Relaxed structures from a DFT study of Nb2C (Pnma)

They can include metastable forms and reference structures, such as a clean host or a free molecule. Learned potentials proposed many of the starting structures, and made any amorphous part.

A crystal (1 C and 2 Nb atoms), relaxed in rev-vdW-DF2:
3
Lattice="3.1274 0 0 -1.5637 2.7084 0 0 0 4.9706" pbc="T T T"
C 0 0 0
Nb 0 1.806 1.247
Nb 1.564 0.903 3.724

A crystal (Nb2C), relaxed in rev-vdW-DF2:
{"group": "Pnma", "cell": {"a": 10.938, "b": 3.09, "c": 4.968}, "sites": [["C", "4c", 0.1246, 0.75, 0.0089], ["Nb", "4c", 0.0453, 0.25, 0.7533], ["Nb", "4c", 0.2037, 0.25, 0.2648]]}
